Relaxed structures: Rh(001) on AlF3(11−20) (rhombohedral trifluoride structure)

The metal film is strained to fit the substrate, and the learned potential PET-MAD placed it. DFT then relaxed the substrate's upper half and the film's two nearest planes, with the rest of the film rigid.

The substrate's slab alone (16 Al and 48 F atoms), relaxed in r2SCAN+rVV10:
64
Lattice="-6.65 4.9942 0 -7.2175 -4.9942 0 0 0 28.705" pbc="T T F"
F -6.466 -0.872 5.5
F -10.87 0.873 5.5
F -3.936 0.872 5.5
F -6.182 4.122 5.5
F -8.668 0 6.392
F -1.734 0 6.392
Al -6.921 -0.057 6.851
Al -10.415 0.057 6.85
Al -3.481 0.057 6.85
Al -6.637 4.937 6.851
F -12.135 0 7.477
F -5.201 0 7.477
F -7.426 -3.464 7.646
F -10.193 -1.53 7.646
F -3.259 -1.53 7.646
F -7.142 1.531 7.646
F -7.367 -1.031 8.249
F -9.968 1.031 8.248
F -3.035 1.031 8.248
F -7.083 3.963 8.249
F -5.343 -2.497 8.707
F -5.059 2.497 8.707
Al -10.549 -2.469 9.167
Al -7.069 -2.525 9.167
Al -3.616 -2.469 9.167
Al -6.786 2.47 9.167
F -8.809 -2.497 9.636
F -8.526 2.497 9.636
F -6.81 -3.998 10.129
F -10.808 -0.996 10.129
F -3.874 -0.996 10.129
F -6.526 0.996 10.129
F -6.693 -1.528 10.637
F -10.642 1.528 10.637
F -3.709 1.528 10.637
F -6.409 3.466 10.637
F -8.668 0 11.107
F -1.734 0 11.107
Al -10.405 0.032 11.578
Al -6.93 -0.032 11.578
Al -3.472 0.032 11.578
Al -6.646 4.962 11.578
F -12.134 0 12.027
F -5.201 0 12.027
F -7.51 -3.532 12.497
F -10.109 -1.462 12.498
F -3.175 -1.462 12.498
F -7.227 1.462 12.497
F -7.283 -0.965 13.104
F -10.052 0.965 13.104
F -3.118 0.965 13.104
F -6.999 4.029 13.104
F -5.342 -2.497 13.265
F -5.059 2.497 13.265
Al -7.062 -2.557 13.893
Al -10.556 -2.439 13.894
Al -3.622 -2.439 13.894
Al -6.779 2.438 13.893
F -8.809 -2.497 14.355
F -8.525 2.497 14.355
F -6.605 -3.383 15.238
F -11.014 -1.618 15.241
F -4.08 -1.618 15.241
F -6.322 1.612 15.238

The strained film alone (36 Rh atoms), relaxed in r2SCAN+rVV10:
36
Lattice="-6.65 4.9942 0 -7.2175 -4.9942 0 0 0 28.705" pbc="T T F"
Rh -6.559 -4.332 17.681
Rh -8.775 -2.667 17.681
Rh -4.892 -2.112 17.681
Rh -10.992 -1.002 17.681
Rh -7.108 -0.447 17.681
Rh -3.225 0.108 17.681
Rh -9.325 1.217 17.681
Rh -5.441 1.772 17.681
Rh -7.658 3.437 17.681
Rh -6.836 -2.389 19.418
Rh -2.952 -1.834 19.418
Rh -9.053 -0.724 19.418
Rh -5.169 -0.169 19.418
Rh -1.285 0.386 19.418
Rh -11.269 0.941 19.418
Rh -7.386 1.496 19.418
Rh -3.502 2.051 19.418
Rh -5.719 3.715 19.418
Rh -6.561 -4.331 21.244
Rh -8.777 -2.666 21.244
Rh -4.894 -2.111 21.244
Rh -10.994 -1.001 21.244
Rh -7.11 -0.446 21.244
Rh -3.227 0.109 21.244
Rh -9.327 1.218 21.244
Rh -5.443 1.773 21.244
Rh -7.66 3.438 21.244
Rh -6.835 -2.388 23.138
Rh -2.952 -1.834 23.138
Rh -9.052 -0.724 23.138
Rh -5.169 -0.169 23.138
Rh -1.285 0.386 23.138
Rh -11.269 0.941 23.138
Rh -7.385 1.496 23.138
Rh -3.502 2.051 23.138
Rh -5.718 3.715 23.138
